Relaxed structures: I4mm BaSrTi2O6(100) [perovskite (110)] on Immm CsS(011)

2 cells of BaSrTi2O6(100) on 3 of CsS(011), with [011] along [31-1]; the film is strained by +3.3% and −2.9% in the plane and +0.6% along its normal. The learned potential PET-MAD placed the film on the substrate, for up to three pairs of terminations. DFT then relaxed up to 6 Å on each side of the interface, with the rest of the substrate held and the rest of the film rigid, and the same atoms of each slab alone.

The interface (14 Ba, 24 Cs, 84 O, 24 S, 14 Sr and 28 Ti atoms), relaxed in r2SCAN+rVV10:
188
Lattice="-7.6976 -5.7597 0 7.6976 -5.7597 0 0 0 56" pbc="T T F"
Cs -0.004 -8.969 7.467
Cs -2.57 -3.21 7.467
Cs 2.562 -3.21 7.467
S -5.139 -5.458 7.969
S -0.007 -5.458 7.969
S 5.125 -5.458 7.969
S -5.139 -4.126 9.616
S -0.007 -4.126 9.616
S 5.125 -4.126 9.616
Cs -2.573 -6.41 10.118
Cs 2.559 -6.41 10.118
Cs -0.007 -0.65 10.118
Cs -5.132 -4.29 13.113
Cs 0 -4.29 13.113
Cs 5.132 -4.29 13.113
S -2.566 -6.574 13.633
S 2.566 -6.574 13.633
S 0 -0.815 13.633
S 0 -10.994 15.257
S -2.566 -5.234 15.257
S 2.566 -5.234 15.257
Cs -5.132 -7.518 15.777
Cs 0 -7.518 15.777
Cs 5.132 -7.518 15.777
Cs 0 -11.144 18.768
Cs -2.566 -5.384 18.768
Cs 2.566 -5.384 18.768
S -5.132 -7.668 19.288
S 0 -7.668 19.288
S 5.132 -7.668 19.288
S -5.132 -6.328 20.912
S 0 -6.328 20.912
S 5.132 -6.328 20.912
Cs -2.566 -8.613 21.431
Cs 2.566 -8.613 21.431
Cs 0 -2.853 21.431
Cs 5.066 -6.467 24.418
Cs -5.137 -6.561 24.498
Cs -0.048 -6.538 24.496
S 2.532 -8.797 24.871
S -0.052 -3.061 24.888
S -2.593 -8.777 25.145
S 2.593 -7.502 26.539
S -0.105 -1.669 26.469
S -2.661 -7.583 26.898
Cs -2.603 -4.056 26.931
Cs 0.042 -9.812 26.962
Cs 2.436 -4.068 27.153
O 4.338 -5.793 29.352
O -3.404 -5.708 29.375
O 0.72 -8.425 29.496
O 0.827 -2.681 29.485
Ba -1.426 -7.195 30.192
Ba -1.34 -1.42 30.216
O -1.308 -10.08 30.417
O -1.316 -4.272 30.381
Sr 2.538 -7.138 30.531
Ti 0.596 -9.744 30.645
Sr -5.15 -7.085 30.598
Ti 4.45 -4.558 30.599
O 2.464 -4.479 30.595
Ti 0.604 -3.997 30.612
Ti -3.254 -4.514 30.657
O -5.238 -4.394 30.656
O -3.299 -8.495 31.703
O -3.276 -2.715 31.696
O -7.184 -5.944 31.82
O 0.494 -5.943 31.815
O 0.504 -8.76 32.148
O -3.129 -5.667 32.075
O 4.567 -5.674 32.059
O 0.527 -3.003 32.119
O -5.191 -7.211 33.282
Ti -3.242 -7.176 33.346
O 2.507 -7.213 33.268
Ti 4.451 -7.166 33.327
Ti 0.554 -7.064 33.274
Ti 0.557 -1.313 33.289
Sr -1.342 -10.014 33.38
O -1.364 -7.335 33.38
Ba -5.192 -4.292 33.381
Ba 2.515 -4.299 33.355
Sr -1.321 -4.249 33.389
O -1.357 -1.577 33.369
O -3.285 -8.719 34.717
O -3.281 -5.871 34.739
O 4.42 -5.866 34.727
O -7.146 -5.775 34.656
O 0.553 -5.771 34.652
O -3.28 -2.96 34.715
O 0.623 -8.665 34.834
O 0.622 -2.905 34.825
O -1.34 -10.147 36.141
O -5.189 -4.449 36.147
O -1.34 -4.387 36.141
O 2.509 -4.449 36.147
Ti 0.577 -9.953 36.151
Ba -1.346 -7.157 36.151
Sr -5.199 -7.112 36.154
Sr 2.499 -7.112 36.154
Ti -3.273 -4.194 36.151
Ti 0.577 -4.194 36.151
Ti 4.425 -4.194 36.151
Ba -1.346 -1.398 36.151
O -3.27 -8.702 37.521
O 0.589 -8.7 37.519
O -3.27 -2.942 37.521
O 0.589 -2.94 37.519
O -7.123 -5.818 37.579
O -3.259 -5.819 37.578
O 0.575 -5.819 37.579
O 4.439 -5.819 37.578
O -5.189 -7.267 38.946
O 2.509 -7.267 38.946
Sr -1.35 -9.992 38.958
O -1.34 -7.328 38.952
Ti -3.271 -7.073 38.955
Ti 0.576 -7.074 38.955
Ti 4.426 -7.073 38.955
Ba -5.195 -4.277 38.955
Ba 2.503 -4.277 38.955
Sr -1.35 -4.232 38.958
O -1.34 -1.569 38.952
Ti 0.576 -1.314 38.955
O -7.119 -5.822 40.325
O -3.26 -5.82 40.324
O 0.579 -5.822 40.325
O 4.438 -5.82 40.324
O -3.274 -8.698 40.384
O 0.59 -8.699 40.382
O -3.274 -2.939 40.384
O 0.59 -2.939 40.382
O -1.34 -10.147 41.75
Ti 0.577 -9.953 41.76
Ba -1.346 -7.157 41.76
Sr -5.199 -7.112 41.763
Sr 2.499 -7.112 41.763
O -5.189 -4.449 41.756
O -1.34 -4.387 41.75
O 2.509 -4.449 41.756
Ti -3.273 -4.194 41.76
Ti 0.577 -4.194 41.76
Ti 4.425 -4.194 41.76
Ba -1.346 -1.398 41.76
O -3.27 -8.702 43.13
O 0.589 -8.7 43.128
O -3.27 -2.942 43.13
O 0.589 -2.94 43.128
O -7.123 -5.818 43.188
O -3.259 -5.819 43.187
O 0.575 -5.819 43.188
O 4.439 -5.819 43.187
Sr -1.36 -10.01 44.538
O -1.333 -7.319 44.544
Ba -5.201 -4.29 44.544
Sr -1.36 -4.25 44.538
Ba 2.496 -4.29 44.544
O -1.333 -1.56 44.544
O -5.196 -7.216 44.576
Ti 0.555 -7.176 44.564
O 2.502 -7.216 44.576
Ti -3.256 -7.069 44.593
Ti 4.441 -7.069 44.593
Ti 0.555 -1.416 44.564
O -3.235 -8.72 45.836
O -7.219 -5.678 45.836
O 0.479 -5.678 45.836
O -3.235 -2.961 45.836
O -3.222 -5.91 46.038
O 4.475 -5.911 46.038
O 0.612 -8.493 46.133
O 0.612 -2.734 46.133
Ti 0.574 -10.346 47.312
Sr -5.21 -7.132 47.278
Sr 2.487 -7.132 47.278
Ti 0.574 -4.586 47.312
O -5.16 -4.412 47.32
O 2.537 -4.412 47.32
Ti -3.298 -3.965 47.342
Ti 4.399 -3.965 47.342
O -1.362 -10.056 47.471
Ba -1.333 -7.186 47.545
O -1.362 -4.297 47.471
Ba -1.333 -1.427 47.545
O -3.432 -8.403 48.479
O -7.024 -5.878 48.491
O 0.674 -5.878 48.491
O -3.432 -2.643 48.479

The strained slab of I4mm BaSrTi2O6(100) [perovskite (110)] alone (14 Ba, 84 O, 14 Sr and 28 Ti atoms), relaxed in r2SCAN+rVV10:
140
Lattice="-7.6976 -5.7597 0 7.6976 -5.7597 0 0 0 33.6" pbc="T T F"
O 0.734 -8.391 7.283
O -3.375 -5.872 7.274
O 4.323 -5.872 7.273
O 0.734 -2.631 7.283
Ba -1.367 -7.179 8.223
Ba -1.367 -1.42 8.223
O -1.333 -10.042 8.28
O -1.333 -4.283 8.28
Ti 0.6 -9.716 8.406
Ti -3.269 -4.575 8.44
Ti 4.429 -4.575 8.44
O -5.225 -4.384 8.432
O 2.473 -4.383 8.432
Ti 0.6 -3.956 8.406
Sr -5.183 -7.132 8.472
Sr 2.515 -7.132 8.472
O -3.301 -8.47 9.618
O -3.301 -2.71 9.618
O -7.167 -5.909 9.692
O 0.531 -5.909 9.692
O 0.535 -8.72 9.925
O -3.165 -5.651 9.93
O 4.533 -5.651 9.93
O 0.534 -2.961 9.925
Sr -1.337 -9.994 11.2
O -1.356 -7.306 11.206
O -5.199 -7.199 11.161
Ti -3.257 -7.172 11.195
O 2.498 -7.199 11.161
Ti 4.44 -7.172 11.195
Ti 0.558 -7.05 11.152
Ba -5.195 -4.28 11.201
Ba 2.503 -4.28 11.201
Sr -1.337 -4.234 11.2
O -1.356 -1.546 11.205
Ti 0.558 -1.29 11.152
O -7.149 -5.759 12.518
O 0.548 -5.759 12.518
O -3.282 -8.695 12.572
O -3.28 -5.845 12.593
O 4.418 -5.845 12.593
O -3.282 -2.936 12.572
O 0.608 -8.655 12.663
O 0.608 -2.895 12.663
O -1.345 -10.131 13.987
Ti 0.572 -9.938 13.997
Sr -5.204 -7.096 14
Ba -1.351 -7.142 13.997
Sr 2.494 -7.097 14
O -5.194 -4.433 13.993
O -1.345 -4.371 13.987
O 2.504 -4.433 13.993
Ti -3.278 -4.179 13.997
Ti 0.572 -4.178 13.997
Ti 4.42 -4.179 13.997
Ba -1.351 -1.382 13.997
O -3.275 -8.687 15.367
O 0.584 -8.685 15.365
O -7.128 -5.803 15.425
O -3.264 -5.804 15.424
O 0.57 -5.803 15.425
O 4.434 -5.804 15.424
O -3.275 -2.927 15.367
O 0.584 -2.925 15.365
Sr -1.355 -9.976 16.804
O -5.194 -7.251 16.792
O -1.345 -7.313 16.798
O 2.504 -7.251 16.792
Ti -3.276 -7.058 16.801
Ti 0.571 -7.059 16.801
Ti 4.421 -7.058 16.801
Ba -5.2 -4.262 16.801
Ba 2.498 -4.262 16.801
Sr -1.355 -4.217 16.804
O -1.345 -1.553 16.798
Ti 0.571 -1.299 16.801
O -3.279 -8.683 18.23
O 0.585 -8.684 18.228
O -7.124 -5.807 18.171
O -3.265 -5.805 18.17
O 0.574 -5.807 18.171
O 4.433 -5.805 18.17
O -3.279 -2.923 18.23
O 0.585 -2.924 18.228
O -1.345 -10.131 19.596
Ti 0.572 -9.938 19.606
Sr -5.204 -7.096 19.609
Ba -1.351 -7.142 19.606
Sr 2.494 -7.097 19.609
O -5.194 -4.433 19.602
O -1.345 -4.371 19.596
O 2.504 -4.433 19.602
Ti -3.278 -4.179 19.606
Ti 0.572 -4.178 19.606
Ti 4.42 -4.179 19.606
Ba -1.351 -1.382 19.606
O -3.275 -8.687 20.976
O 0.584 -8.685 20.974
O -7.128 -5.803 21.034
O -3.264 -5.804 21.033
O 0.57 -5.803 21.034
O 4.434 -5.804 21.033
O -3.275 -2.927 20.976
O 0.584 -2.925 20.974
Sr -1.365 -9.995 22.384
O -1.338 -7.304 22.39
O -5.201 -7.201 22.422
Ti 0.55 -7.161 22.41
O 2.497 -7.201 22.422
Ti -3.261 -7.054 22.439
Ti 4.436 -7.054 22.439
Ba -5.206 -4.275 22.39
Ba 2.491 -4.275 22.39
Sr -1.365 -4.235 22.384
O -1.338 -1.544 22.39
Ti 0.55 -1.401 22.41
O -3.24 -8.705 23.682
O -7.224 -5.663 23.682
O 0.474 -5.663 23.682
O -3.24 -2.945 23.682
O -3.227 -5.895 23.884
O 4.47 -5.895 23.884
O 0.607 -8.478 23.98
O 0.607 -2.718 23.98
Sr -5.215 -7.117 25.124
Sr 2.482 -7.117 25.124
Ti 0.569 -10.33 25.158
Ti 0.569 -4.571 25.158
O -5.165 -4.397 25.166
O 2.532 -4.397 25.166
Ti -3.303 -3.95 25.188
Ti 4.394 -3.95 25.188
O -1.367 -10.041 25.317
O -1.367 -4.281 25.317
Ba -1.338 -7.171 25.391
Ba -1.338 -1.411 25.391
O -3.437 -8.387 26.325
O -7.029 -5.862 26.337
O 0.669 -5.862 26.337
O -3.437 -2.628 26.325
